Relaxed point defects in MgTi2O5 (Cmcm)

Each is one defect in a periodic cell, named by the atoms that it adds and removes. Nearby atoms may have rearranged, and its site needn't be the most stable one. Unless it was free, the lattice is the bulk crystal's, which may come from another functional.

As in place of one Mg atom (AsMg9O50Ti20, charge +3), loosely relaxed in r2SCAN:
80
Lattice="0 -9.7247 0 0 0 10.0147 -9.3217 -4.8624 0" pbc="T T T"
Ti -7.432 -10.985 0.572
O -7.459 -6.67 0.634
Ti -1.879 -6.123 0.572
O -1.859 -1.81 0.632
O -9.318 -11.59 0.748
O -5.639 -11.527 0.726
Ti -3.742 -11.026 0.697
O -3.678 -6.665 0.725
Ti -9.316 -6.202 0.672
Ti -5.569 -6.164 0.699
O -7.471 -9.272 1.128
O -3.718 -9.277 1.123
O -5.601 -4.415 1.123
O -1.856 -4.411 1.128
O -0.001 -9.16 1.235
As -9.319 -12.767 2.503
O -7.653 -12.126 2.503
Mg -3.713 -7.868 2.502
Mg -7.444 -7.833 2.501
O -1.663 -7.266 2.5
O -5.594 -6.996 2.501
Mg -5.603 -3.005 2.501
Mg -1.875 -2.972 2.502
O -3.723 -2.132 2.502
O 0 -2.074 2.502
O -0.003 -9.161 3.77
O -7.469 -9.272 3.875
O -3.718 -9.278 3.88
O -5.602 -4.415 3.879
O -1.854 -4.411 3.875
O -9.32 -11.59 4.254
O -5.639 -11.528 4.277
Ti -3.743 -11.027 4.305
O -3.678 -6.665 4.277
Ti -9.317 -6.201 4.332
Ti -5.569 -6.163 4.305
Ti -7.434 -10.986 4.43
O -7.459 -6.671 4.369
Ti -1.88 -6.123 4.433
O -1.859 -1.811 4.372
O -7.461 -12.748 5.646
O -5.585 -7.899 5.609
O -9.32 -7.832 5.581
O -3.736 -3.039 5.607
Ti -3.728 -8.462 5.684
Ti -7.445 -8.379 5.665
Ti -0.002 -8.368 5.711
O -1.86 -7.885 5.65
Ti -5.599 -3.6 5.684
Ti -1.88 -3.514 5.665
O -7.489 -10.168 6.141
O -3.757 -10.199 6.131
O -9.321 -5.269 6.068
O -5.562 -5.336 6.131
O -1.827 -5.305 6.142
O -5.585 -12.497 7.508
O -9.319 -12.442 7.509
Mg -7.421 -11.623 7.508
Mg -3.744 -11.631 7.509
O -7.471 -7.606 7.509
O -3.735 -7.634 7.509
Mg -5.577 -6.77 7.509
Mg -1.899 -6.761 7.51
Mg -9.32 -6.696 7.51
O -1.849 -2.742 7.509
O -7.486 -10.167 8.876
O -3.756 -10.199 8.886
O -5.562 -5.337 8.886
O -1.823 -5.304 8.877
O -9.32 -5.268 8.952
Ti -3.728 -8.462 9.334
Ti -0.002 -8.366 9.307
Ti -5.598 -3.6 9.333
O -7.461 -12.747 9.371
Ti -7.445 -8.377 9.353
O -5.585 -7.899 9.41
O -1.86 -7.885 9.368
O -9.321 -7.831 9.437
Ti -1.88 -3.515 9.353
O -3.736 -3.039 9.409

As in place of one Mg atom (AsMg9O50Ti20, charge +1), loosely relaxed in r2SCAN:
80
Lattice="0 -9.7247 0 0 0 10.0147 -9.3217 -4.8624 0" pbc="T T T"
Ti -7.462 -11.015 0.6
O -7.437 -6.744 0.614
O -3.75 -6.675 0.551
O -0.007 -6.668 0.559
Ti -9.291 -6.249 0.642
O -5.62 -11.536 0.689
Ti -3.733 -11.005 0.693
Ti -5.573 -6.161 0.663
Ti -1.879 -6.118 0.7
O -1.85 -1.758 0.658
O -7.471 -9.3 1.143
O -3.734 -9.25 1.146
O -5.582 -4.414 1.13
O -1.837 -4.352 1.122
O -9 -14.155 1.156
As -9.207 -12.947 2.512
O -7.555 -12.104 2.513
Mg -7.43 -7.848 2.512
Mg -3.771 -7.805 2.513
O -9.292 -6.961 2.513
O -5.593 -6.961 2.512
O -2.095 -6.701 2.512
Mg -5.571 -2.991 2.512
Mg -1.86 -2.93 2.512
O -3.723 -2.111 2.512
O -8.992 -14.156 3.87
O -7.472 -9.301 3.882
O -3.734 -9.25 3.88
O -5.581 -4.413 3.892
O -1.837 -4.352 3.901
O -5.621 -11.537 4.335
Ti -3.734 -11.006 4.331
Ti -1.879 -6.118 4.325
Ti -7.465 -11.015 4.43
O -7.437 -6.744 4.407
Ti -9.291 -6.248 4.382
Ti -5.573 -6.16 4.359
O -1.849 -1.758 4.364
O -3.751 -6.675 4.474
O -0.008 -6.67 4.464
O -1.847 -7.924 5.619
O -3.731 -3.027 5.615
O 0 -3.013 5.629
Ti -9.315 -13.256 5.724
O -7.44 -12.76 5.693
Ti -7.443 -8.412 5.692
Ti -3.723 -8.428 5.694
O -5.596 -7.929 5.674
Ti -5.588 -3.578 5.69
Ti -1.891 -3.558 5.695
O -3.736 -10.186 6.137
O -0.029 -0.438 6.123
O -7.442 -10.183 6.162
O -5.618 -5.321 6.16
O -1.9 -5.296 6.159
O -5.556 -12.478 7.519
Mg -7.415 -11.64 7.519
Mg -3.725 -11.611 7.519
O -7.481 -7.61 7.518
O -3.71 -7.613 7.519
O -0.001 -7.592 7.519
Mg -5.588 -6.777 7.519
Mg -1.88 -6.742 7.519
O -1.864 -2.724 7.518
Mg -0.016 -1.873 7.52
O -7.441 -10.184 8.877
O -3.738 -10.187 8.901
O -5.621 -5.32 8.879
O -1.899 -5.294 8.879
O -0.033 -0.436 8.916
Ti -9.317 -13.253 9.314
O -7.441 -12.758 9.349
Ti -7.442 -8.416 9.346
Ti -3.724 -8.43 9.344
Ti -5.589 -3.575 9.347
Ti -1.891 -3.558 9.343
O -9.32 -7.876 9.41
O -5.596 -7.93 9.362
O -1.849 -7.923 9.418
O -3.731 -3.026 9.423

As in place of one Mg atom (AsMg19O100Ti40, charge +2, atomic moments summing to 0.9 μB), relaxed in r2SCAN:
160
Lattice="-5.593 4.8624 10.0147 -7.4574 0 -10.0147 -3.7287 -9.7247 10.0147" pbc="T T T"
O -7.458 0.517 -6.206
O -9.322 -1.806 -5.651
Ti -7.457 -1.366 -5.657
O -7.458 -2.997 -4.427
O -9.332 1.813 -4.356
Ti -9.339 -3.569 -4.342
Ti -7.455 1.356 -4.264
O -9.308 -5.311 -3.878
O -3.73 -0.469 -3.869
O -7.456 -0.429 -3.931
O -5.606 -2.752 -2.514
O -9.309 -2.745 -2.507
Mg -7.453 -1.878 -2.519
O -11.206 2.111 -2.487
O -9.313 -5.318 -1.145
O -11.197 -0.454 -1.135
O -3.729 -0.468 -1.136
O -7.449 -0.449 -1.14
Ti -5.605 -3.575 -0.676
Ti -9.322 -3.536 -0.674
Ti -11.169 1.289 -0.67
O -11.187 -3.041 -0.635
O -7.461 -3.035 -0.623
Ti -7.444 1.286 -0.631
O -9.315 1.816 -0.626
O -5.586 1.825 -0.62
O -11.187 -6.688 0.588
Ti -9.312 -6.139 0.592
O -9.326 -1.83 0.61
O -5.598 -1.821 0.623
O -1.865 -1.807 0.642
O -11.184 3.053 0.645
Ti -13.05 3.496 0.649
O -7.481 -6.677 0.689
Ti -11.192 -1.296 0.676
Ti -7.457 -1.31 0.671
Ti -3.741 -1.304 0.675
Ti -9.31 3.561 0.681
O -9.33 -4.416 1.128
O -5.59 -4.404 1.13
O -3.746 0.448 1.13
O -11.184 0.457 1.134
O -7.458 0.456 1.134
O -11.182 -9.208 1.198
As -11.186 -7.964 2.503
Mg -7.448 -7.843 2.506
O -9.419 -7.148 2.502
Mg -13.051 -2.972 2.502
Mg -9.327 -2.972 2.504
Mg -5.601 -2.96 2.5
Mg -1.88 -2.954 2.5
O -11.188 -2.113 2.501
O -7.467 -2.111 2.497
O -3.739 -2.116 2.503
Mg -11.171 1.903 2.505
Mg -7.453 1.901 2.51
Mg -3.736 1.881 2.505
O -9.311 2.742 2.506
O -5.6 2.745 2.511
O -13.05 2.767 2.504
O -13.05 -4.42 3.874
O -9.33 -4.42 3.875
O -5.589 -4.402 3.87
O -3.741 0.45 3.883
O -11.188 0.457 3.875
O -7.458 0.46 3.879
O -7.478 -6.678 4.317
Ti -5.596 -6.155 4.319
Ti -11.19 -1.296 4.33
Ti -7.458 -1.291 4.335
Ti -3.742 -1.303 4.332
Ti -9.31 3.558 4.335
O -11.188 -6.691 4.418
Ti -13.061 -6.141 4.414
Ti -9.31 -6.141 4.413
O -13.053 -1.832 4.387
O -9.325 -1.83 4.39
O -5.599 -1.82 4.378
O -7.45 3.05 4.39
O -11.185 3.052 4.365
O -9.314 -7.914 5.644
O -5.597 -7.904 5.628
O -3.731 -3.05 5.635
O -11.19 -3.043 5.626
O -7.462 -3.043 5.636
O -9.316 1.81 5.639
O -5.581 1.831 5.622
Ti -7.455 -8.453 5.68
Ti -5.604 -3.573 5.673
Ti -13.054 -3.538 5.674
Ti -9.325 -3.537 5.678
Ti -11.166 1.287 5.681
Ti -7.443 1.292 5.684
Ti -3.732 1.275 5.683
O -13.062 -5.32 6.149
O -9.315 -5.321 6.149
O -5.63 -5.323 6.128
O -11.195 -0.457 6.142
O -7.448 -0.458 6.142
O -3.731 -0.466 6.146
O -11.181 -7.593 7.508
O -7.457 -7.624 7.511
O -3.736 -7.593 7.516
Mg -13.072 -6.77 7.53
Mg -9.296 -6.763 7.536
Mg -5.619 -6.766 7.486
O -13.048 -2.759 7.498
O -9.331 -2.752 7.505
O -5.595 -2.757 7.517
Mg -14.9 -1.904 7.487
Mg -11.193 -1.905 7.515
Mg -7.461 -1.905 7.511
Mg -3.73 -1.908 7.513
O -7.438 2.116 7.519
Mg -9.321 2.946 7.512
Mg -5.589 2.986 7.523
O -13.053 -5.326 8.883
O -9.296 -5.318 8.894
O -5.607 -5.321 8.871
O -11.224 -0.463 8.885
O -7.447 -0.453 8.878
O -5.594 4.433 8.937
Ti -7.457 -8.452 9.343
Ti -3.729 -8.37 9.273
Ti -13.047 -3.585 9.349
Ti -9.326 -3.566 9.35
Ti -5.599 -3.536 9.341
Ti -7.474 1.291 9.341
O -5.601 -7.915 9.38
O -14.907 -3.046 9.369
O -11.197 -3.042 9.394
O -7.464 -3.039 9.387
O -9.325 1.809 9.381
O -5.593 1.864 9.442
O -11.178 -6.674 10.647
Ti -5.605 -6.139 10.607
O -9.325 -1.806 10.637
O -5.594 -1.834 10.628
O -7.437 -6.675 10.706
Ti -9.317 -6.15 10.701
Ti -11.189 -1.294 10.695
Ti -7.463 -1.291 10.687
O -13.041 -4.411 11.146
O -5.585 -4.418 11.146
O -7.454 0.461 11.145
O -9.329 -4.397 11.153
O -5.498 -7.149 12.52
Mg -9.32 -2.951 12.515
O -11.177 -2.119 12.516
O -7.453 -2.11 12.516
O -13.038 -4.416 13.894
O -9.327 -4.403 13.887
O -7.456 0.466 13.886
O -7.435 -6.677 14.338
Ti -9.318 -6.169 14.347
Ti -7.461 -1.29 14.338
O -9.323 -1.804 14.389
O -7.467 -3.035 15.649
Ti -9.325 -3.573 15.651
O -9.295 -5.313 16.156

As in place of one Mg atom (AsMg9O50Ti20, charge +3), loosely relaxed in HSE06:
80
Lattice="0 -9.7247 0 0 0 10.0147 -9.3217 -4.8624 0" pbc="T T T"
O -9.321 -11.524 0.462
Ti -7.469 -10.967 0.522
Ti -1.844 -6.102 0.518
O -7.454 -6.68 0.619
Ti -9.315 -6.248 0.626
O -1.865 -1.818 0.616
Ti -3.764 -11.036 0.711
Ti -5.545 -6.174 0.711
O -5.668 -11.534 0.761
O -3.65 -6.672 0.759
O -7.515 -9.277 1.109
O -3.701 -9.297 1.124
O -5.617 -4.436 1.125
O -1.807 -4.414 1.108
O -0.001 -9.158 1.193
O -7.797 -12.093 2.501
As 0 -8.054 2.503
Mg -3.709 -7.873 2.501
Mg -7.463 -7.846 2.502
O -1.522 -7.229 2.503
O -5.605 -7 2.502
Mg -5.606 -3.011 2.502
Mg -1.855 -2.983 2.501
O -3.712 -2.136 2.502
O 0.001 -2.03 2.502
O 0.001 -9.159 3.812
O -7.516 -9.276 3.895
O -3.701 -9.297 3.879
O -5.619 -4.435 3.879
O -1.806 -4.414 3.895
O -5.668 -11.534 4.243
O -3.65 -6.671 4.243
Ti -3.764 -11.036 4.293
Ti -5.545 -6.174 4.292
O -7.454 -6.679 4.385
Ti -9.316 -6.247 4.379
O -1.865 -1.817 4.387
O -9.319 -11.525 4.539
Ti -7.468 -10.967 4.483
Ti -1.843 -6.104 4.483
O -5.577 -7.893 5.576
O -9.32 -7.826 5.59
O -3.743 -3.032 5.577
O -7.44 -12.767 5.683
Ti -3.728 -8.48 5.685
Ti -7.418 -8.366 5.666
Ti -0.001 -8.331 5.747
O -1.88 -7.906 5.684
Ti -5.597 -3.619 5.686
Ti -1.906 -3.503 5.666
O -3.787 -10.201 6.117
O -9.32 -5.255 6.054
O -5.532 -5.339 6.117
O -7.384 -10.141 6.157
O -1.928 -5.278 6.157
O -5.553 -12.533 7.509
O -9.32 -12.415 7.509
Mg -7.376 -11.62 7.51
Mg -3.751 -11.616 7.509
O -3.768 -7.67 7.509
O -7.46 -7.6 7.509
Mg -5.571 -6.755 7.509
Mg -1.945 -6.758 7.508
Mg -9.32 -6.675 7.509
O -1.86 -2.735 7.51
O -3.789 -10.201 8.901
O -7.387 -10.141 8.861
O -5.533 -5.339 8.901
O -1.929 -5.278 8.859
O -9.32 -5.255 8.966
O -7.44 -12.768 9.336
Ti -3.73 -8.48 9.333
Ti -0.003 -8.331 9.272
O -1.88 -7.906 9.333
Ti -5.598 -3.618 9.333
Ti -7.419 -8.366 9.351
O -5.578 -7.893 9.441
O -9.32 -7.826 9.429
Ti -1.907 -3.502 9.351
O -3.743 -3.032 9.442

As in place of one Mg atom (AsMg9O50Ti20, charge +2, atomic moments summing to 0.9 μB), loosely relaxed in HSE06:
80
Lattice="0 -9.7247 0 0 0 10.0147 -9.3217 -4.8624 0" pbc="T T T"
O -9.316 -11.546 0.593
Ti -7.438 -10.998 0.607
O -7.458 -6.68 0.637
Ti -1.864 -6.134 0.604
O -1.851 -1.818 0.636
O -5.612 -11.533 0.69
Ti -3.734 -11.021 0.701
O -3.697 -6.67 0.686
Ti -9.313 -6.222 0.662
Ti -5.565 -6.159 0.701
O -7.465 -9.282 1.128
O -3.718 -9.285 1.13
O -5.59 -4.423 1.131
O -1.846 -4.42 1.129
O -9.316 -14.059 1.205
As -9.317 -12.818 2.51
O -7.562 -12.007 2.512
Mg -3.726 -7.861 2.511
Mg -7.442 -7.844 2.512
O -1.748 -7.146 2.511
O -5.592 -6.981 2.511
O -9.316 -6.93 2.511
Mg -5.581 -2.997 2.512
Mg -1.866 -2.981 2.512
O -3.714 -2.118 2.512
O -9.315 -14.058 3.819
O -7.465 -9.283 3.895
O -3.719 -9.285 3.892
O -5.59 -4.424 3.893
O -1.847 -4.421 3.895
O -5.612 -11.534 4.337
Ti -3.735 -11.02 4.324
O -3.697 -6.673 4.339
Ti -5.566 -6.16 4.323
O -9.316 -11.545 4.434
Ti -7.438 -10.997 4.419
O -7.459 -6.68 4.387
Ti -9.314 -6.221 4.362
Ti -1.863 -6.135 4.42
O -1.852 -1.817 4.389
O -5.587 -7.902 5.621
O -9.315 -7.849 5.603
O -3.724 -3.039 5.62
Ti -9.32 -13.23 5.728
O -7.447 -12.761 5.667
Ti -3.728 -8.453 5.695
Ti -7.435 -8.399 5.682
O -1.864 -7.899 5.666
Ti -5.589 -3.589 5.696
Ti -1.881 -3.536 5.683
O -7.441 -10.159 6.148
O -3.739 -10.182 6.138
O -9.317 -5.27 6.085
O -5.571 -5.32 6.136
O -1.867 -5.296 6.148
O -5.568 -12.499 7.52
O -9.316 -12.448 7.519
Mg -7.409 -11.612 7.52
Mg -3.729 -11.617 7.519
O -7.465 -7.616 7.519
O -3.742 -7.634 7.518
Mg -5.583 -6.755 7.518
Mg -1.902 -6.75 7.519
Mg -9.318 -6.703 7.519
O -1.847 -2.753 7.519
O -7.442 -10.159 8.892
O -3.74 -10.181 8.902
O -5.571 -5.32 8.901
O -1.867 -5.296 8.889
O -9.317 -5.269 8.953
Ti -9.32 -13.23 9.309
Ti -3.728 -8.452 9.343
Ti -5.59 -3.591 9.344
O -7.447 -12.761 9.375
Ti -7.436 -8.398 9.355
O -5.586 -7.902 9.417
O -1.864 -7.898 9.374
O -9.316 -7.848 9.435
Ti -1.882 -3.536 9.355
O -3.725 -3.038 9.419

As in place of one Mg atom (AsMg9O50Ti20, charge +1), loosely relaxed in HSE06:
80
Lattice="0 -9.7247 0 0 0 10.0147 -9.3217 -4.8624 0" pbc="T T T"
O -3.75 -6.676 0.546
Ti -7.464 -11.016 0.593
O -7.441 -6.744 0.61
O -0.009 -6.671 0.555
Ti -9.292 -6.245 0.645
O -5.621 -11.537 0.69
Ti -3.731 -11.006 0.697
Ti -5.572 -6.157 0.664
Ti -1.878 -6.119 0.703
O -1.846 -1.761 0.658
O -7.476 -9.31 1.13
O -3.729 -9.26 1.135
O -5.575 -4.425 1.124
O -1.827 -4.363 1.115
O -9.007 -14.156 1.151
As -9.199 -12.949 2.511
O -7.557 -12.092 2.51
Mg -7.431 -7.857 2.511
Mg -3.767 -7.817 2.511
O -5.589 -6.958 2.511
O -9.295 -6.949 2.511
O -2.079 -6.708 2.512
Mg -5.573 -3.002 2.514
Mg -1.86 -2.942 2.513
O -3.722 -2.105 2.513
O -9.007 -14.156 3.874
O -7.476 -9.311 3.891
O -3.73 -9.26 3.886
O -5.576 -4.426 3.903
O -1.827 -4.364 3.911
O -5.62 -11.537 4.337
Ti -3.732 -11.004 4.33
Ti -1.876 -6.12 4.322
Ti -7.462 -11.014 4.432
O -7.442 -6.746 4.413
Ti -9.294 -6.245 4.378
Ti -5.572 -6.161 4.359
O -1.847 -1.761 4.367
O -3.749 -6.678 4.476
O -0.007 -6.67 4.469
O -9.321 -7.868 5.62
O -1.846 -7.927 5.613
O -3.731 -3.027 5.609
Ti -9.316 -13.253 5.726
O -7.443 -12.755 5.695
Ti -7.44 -8.411 5.694
Ti -3.722 -8.432 5.695
O -5.597 -7.93 5.674
Ti -5.591 -3.578 5.691
Ti -1.892 -3.562 5.696
O -3.737 -10.179 6.129
O -5.622 -5.311 6.149
O -0.042 -0.426 6.107
O -7.443 -10.174 6.153
O -1.904 -5.285 6.151
O -5.554 -12.488 7.521
Mg -7.411 -11.63 7.521
Mg -3.724 -11.603 7.521
O -7.484 -7.616 7.517
O -3.709 -7.624 7.518
O -0.002 -7.599 7.519
Mg -5.587 -6.767 7.518
Mg -1.885 -6.731 7.519
O -1.864 -2.735 7.52
Mg -0.021 -1.859 7.519
O -7.442 -10.172 8.886
O -3.737 -10.178 8.912
O -5.623 -5.312 8.887
O -1.904 -5.285 8.887
O -0.041 -0.426 8.931
Ti -9.317 -13.252 9.311
O -7.442 -12.756 9.346
Ti -7.441 -8.41 9.342
Ti -3.723 -8.43 9.342
Ti -5.591 -3.58 9.349
Ti -1.894 -3.563 9.343
O -5.597 -7.928 9.364
O -1.845 -7.926 9.424
O -3.732 -3.028 9.431
O 0 -3.005 9.418
